Relaxed structures from a DFT study of N on Al's site in AlN (P63mc)

They can include metastable forms, forms that only their symmetry keeps from distorting, and reference structures, such as a clean host or a free molecule. Many lattices were held, and may come from another functional. Learned potentials proposed many of the starting structures, and made any amorphous part.

A supercell with the defect (79 Al and 81 N atoms, charge +1, net moment 1 μB), relaxed in HSE06:
160
Lattice="-12.4285 0 0 6.2142 -5.3817 9.9579 -1.5536 13.4542 0" pbc="T T T"
Al -12.445 1.707 0.035
Al -9.222 1.81 0.037
Al -6.173 1.824 0.009
Al -3.101 1.787 0.001
Al -10.869 4.472 0.005
Al -4.653 4.486 0.006
Al -1.538 4.452 0.002
Al -3.114 7.147 0.002
Al -12.439 7.167 0
Al -10.963 9.89 0.038
Al -7.787 9.876 0.008
Al -9.272 12.638 0.042
Al -6.233 12.562 0.001
N -12.058 12.775 0.157
N -10.728 -0.811 1.578
N -7.724 -0.871 1.916
N -4.655 -0.89 1.906
N -1.559 -0.885 1.88
N -9.275 1.818 1.908
N -6.193 1.809 1.908
N -3.098 1.798 1.903
N 0.013 1.78 1.905
N -10.869 4.48 1.901
N -7.759 4.493 1.895
N -4.654 4.488 1.905
N -1.547 4.475 1.902
N -9.329 7.186 1.894
N -6.216 7.177 1.901
N -3.107 7.167 1.905
N -0.004 7.173 1.9
N -10.882 9.882 1.907
N -7.769 9.874 1.906
N -4.661 9.865 1.897
N -1.55 9.853 1.881
Al -1.561 11.656 2.336
Al -7.728 0.92 2.521
Al -4.646 0.902 2.501
Al -1.558 0.894 2.493
Al -10.837 0.963 2.457
Al -9.307 3.615 2.501
Al -6.203 3.603 2.502
Al -3.106 3.591 2.5
Al 0.004 3.592 2.492
Al -10.879 6.28 2.487
Al -7.772 6.287 2.483
Al -4.662 6.281 2.495
Al -1.556 6.274 2.494
Al -9.316 8.971 2.494
Al -6.212 8.97 2.489
Al -3.111 8.965 2.483
Al -0.009 8.963 2.488
Al -10.801 11.66 2.46
Al -7.738 11.657 2.512
Al -4.655 11.656 2.484
N -9.323 -1.775 4.343
N 0.043 -1.768 4.274
N 1.566 0.882 4.338
N -6.205 -1.803 4.411
N -3.097 -1.801 4.392
N -7.753 0.9 4.405
N -4.654 0.897 4.401
N -1.553 0.902 4.388
N -9.325 3.585 4.389
N -6.209 3.596 4.403
N -3.116 3.595 4.407
N -0.002 3.584 4.388
N -7.783 6.276 4.378
N -4.668 6.285 4.4
N -1.564 6.28 4.399
N 1.543 6.277 4.384
N -9.317 8.978 4.393
N -6.214 8.965 4.396
N -3.105 8.975 4.394
N 0.005 8.971 4.381
Al -1.532 -0.899 4.942
Al -1.543 9.886 4.936
Al -7.756 -0.896 4.983
Al -4.649 -0.897 4.988
Al 1.561 -0.894 4.967
Al -9.314 1.793 4.977
Al -6.203 1.802 4.994
Al -3.106 1.8 4.99
Al 0.005 1.79 4.966
Al -7.774 4.486 4.985
Al -4.666 4.501 5.002
Al -1.556 4.485 4.986
Al 1.55 4.485 4.982
Al -9.333 7.173 4.978
Al -6.237 7.165 4.966
Al -3.116 7.179 4.987
Al -0.006 7.176 4.978
Al -7.758 9.854 4.999
Al -4.663 9.859 4.984
Al 1.554 9.871 4.965
N 0.003 -3.571 6.847
N -6.185 -3.624 6.929
N -3.123 -3.613 6.912
N 3.112 -3.582 6.865
N -7.755 -0.917 6.883
N -4.655 -0.903 6.889
N -1.547 -0.905 6.856
N 1.559 -0.901 6.859
N -6.212 1.794 6.89
N -3.114 1.808 6.893
N 0.003 1.786 6.866
N 3.103 1.776 6.87
N -7.784 4.465 6.868
N -4.68 4.527 6.934
N -1.566 4.487 6.887
N 1.541 4.478 6.878
N -6.264 7.149 6.865
N -9.35 7.174 6.864
N -3.142 7.178 6.913
N -0.023 7.179 6.877
Al -6.199 -1.817 7.478
Al -3.102 -1.8 7.458
Al 0.006 -1.787 7.463
Al 3.111 -1.798 7.47
Al -7.767 0.887 7.467
Al -4.662 0.896 7.475
Al -1.556 0.898 7.456
Al 1.552 0.892 7.47
Al -6.238 3.591 7.475
Al -3.124 3.608 7.481
Al -0.01 3.583 7.467
Al 3.094 3.576 7.47
Al -7.818 6.253 7.514
Al -4.729 6.331 7.467
Al -1.57 6.28 7.467
Al 1.534 6.274 7.469
Al -6.202 8.888 7.466
Al -3.088 8.984 7.461
Al 0.001 8.976 7.452
Al 3.099 8.95 7.465
N 4.498 6.184 9.334
N -1.503 -4.453 9.367
N 1.559 -4.479 9.36
N 4.658 -4.505 9.365
N -6.176 -1.877 9.383
N -3.107 -1.818 9.365
N 0.004 -1.779 9.363
N 3.112 -1.802 9.369
N -4.668 0.887 9.374
N -1.575 0.909 9.361
N 1.541 0.885 9.366
N 4.665 0.866 9.369
N 3.07 3.535 9.365
N -6.237 3.588 9.373
N -0.033 3.585 9.369
N -3.168 3.655 9.386
N -1.602 6.288 9.372
N 1.489 6.269 9.365
N -4.524 -4.761 9.522
N -4.837 6.539 9.524
Al 1.539 4.474 9.946
Al 4.611 4.479 9.926
Al 3.08 7.136 9.924
Al -1.55 -0.884 9.955
Al -3.13 1.816 9.954
Al -0.008 1.793 9.957
